Relaxed structures: Cmce LaOS(110) on P63/mmc MoTe2(0001)

1 cell of LaOS(110) on 4 of MoTe2(0001), with [001] along [1-100]; the film is strained by +3.7% and −1.9% in the plane and −0.7% along its normal. The learned potential PET-MAD placed the film on the substrate, for up to three pairs of terminations. DFT then relaxed up to 6 Å on each side of the interface, with the rest of the substrate held and the rest of the film rigid, and the same atoms of each slab alone.

The interface (14 La, 16 Mo, 14 O, 14 S and 32 Te atoms), relaxed in r2SCAN+rVV10:
90
Lattice="0 6.1415 0 -7.0916 0 0 0 0 60.48" pbc="T T F"
Te -5.324 1.024 7.601
Te -1.778 1.024 7.601
Te -3.551 4.094 7.601
Te -0.005 4.094 7.601
Mo -3.553 2.048 9.391
Mo -0.007 2.048 9.391
Mo -5.326 5.119 9.391
Mo -1.78 5.119 9.391
Te -5.325 1.024 11.185
Te -1.779 1.024 11.185
Te -3.552 4.094 11.185
Te -0.006 4.094 11.185
Te -3.546 2.047 14.663
Te 0 2.047 14.663
Te -5.319 5.118 14.663
Te -1.773 5.118 14.663
Mo -5.319 1.024 16.458
Mo -1.773 1.024 16.458
Mo -3.546 4.094 16.458
Mo 0 4.094 16.458
Te -3.546 2.047 18.253
Te 0 2.047 18.253
Te -5.319 5.118 18.253
Te -1.773 5.118 18.253
Te -5.319 1.024 21.782
Te -1.773 1.024 21.782
Te -3.546 4.094 21.782
Te 0 4.094 21.782
Mo -3.546 2.047 23.578
Mo 0 2.047 23.578
Mo -5.319 5.118 23.578
Mo -1.773 5.118 23.578
Te -5.319 1.024 25.373
Te -1.773 1.024 25.373
Te -3.546 4.094 25.373
Te 0 4.094 25.373
Te -7.084 2.019 28.845
Te -3.541 2.026 28.864
Te -5.314 5.109 28.861
Te -1.766 5.112 28.859
Mo -7.088 4.049 30.631
Mo -3.537 4.073 30.639
Mo -5.325 1.02 30.669
Mo -1.754 1.027 30.662
Te -5.329 5.086 32.417
Te -1.747 5.099 32.414
Te -7.081 2.04 32.484
Te -3.542 2.033 32.459
S -5.428 0.465 35.238
La -3.328 4.381 35.441
O -1.841 5.806 36.129
O -1.78 3.01 36.165
S -5.087 2.039 36.593
La -0.112 4.439 36.955
La -2.164 1.339 37.739
S -4.415 5.15 38.085
O -0.545 5.955 38.699
O -0.512 2.893 38.767
S -3.797 3.635 39.402
La -6.002 1.348 39.607
La -1 4.422 40.541
S -3.176 0.582 40.745
O -6.434 2.875 41.445
O -6.465 5.947 41.387
S -2.636 2.107 42.081
La -4.809 4.404 42.289
La -6.902 1.351 43.223
S -2.043 5.185 43.453
O -5.241 2.875 44.133
O -5.279 5.947 44.07
S -1.384 3.648 44.745
La -3.614 1.333 44.975
La -5.708 4.422 45.91
S -0.793 0.582 46.114
O -4.051 2.875 46.815
O -4.082 5.947 46.756
S -0.253 2.107 47.451
La -2.425 4.404 47.658
La -4.522 1.332 48.582
S -6.729 5.212 48.763
O -2.917 5.933 49.422
O -2.886 2.866 49.497
S -6.097 3.703 50.092
La -1.26 1.334 50.428
La -3.321 4.378 51.236
S -5.456 0.68 51.568
O -1.622 5.793 51.991
O -1.559 3.017 52.056
La -0.08 4.421 52.688
S -5.08 2.24 52.944

The strained slab of Cmce LaOS(110) alone (14 La, 14 O and 14 S atoms), relaxed in r2SCAN+rVV10:
42
Lattice="0 6.1415 0 -7.0916 0 0 0 0 30.72" pbc="T T F"
S -5.451 0.406 6.479
La -3.344 4.383 6.74
O -1.857 5.785 7.395
O -1.801 3.009 7.456
S -5.079 1.974 7.847
La -0.111 4.423 8.233
La -2.17 1.326 9.021
S -4.412 5.11 9.366
O -0.511 2.87 10.041
O -0.549 5.932 9.969
S -3.796 3.599 10.681
La -6.001 1.323 10.88
La -1 4.396 11.814
S -3.177 0.557 12.018
O -6.435 2.849 12.718
O -6.466 5.922 12.659
S -2.637 2.081 13.354
La -4.809 4.378 13.562
La -6.903 1.325 14.496
S -2.044 5.16 14.725
O -5.279 5.921 15.342
O -5.242 2.849 15.406
S -1.384 3.622 16.018
La -3.615 1.307 16.248
La -5.709 4.396 17.183
S -0.793 0.557 17.387
O -4.082 5.922 18.029
O -4.052 2.849 18.087
S -0.254 2.081 18.723
La -2.426 4.378 18.931
La -4.523 1.307 19.854
S -6.729 5.186 20.035
O -2.918 5.907 20.695
O -2.887 2.841 20.769
S -6.098 3.677 21.365
La -1.261 1.309 21.701
La -3.321 4.352 22.508
S -5.457 0.654 22.841
O -1.56 2.991 23.329
O -1.623 5.767 23.264
La -0.081 4.396 23.961
S -5.081 2.214 24.216
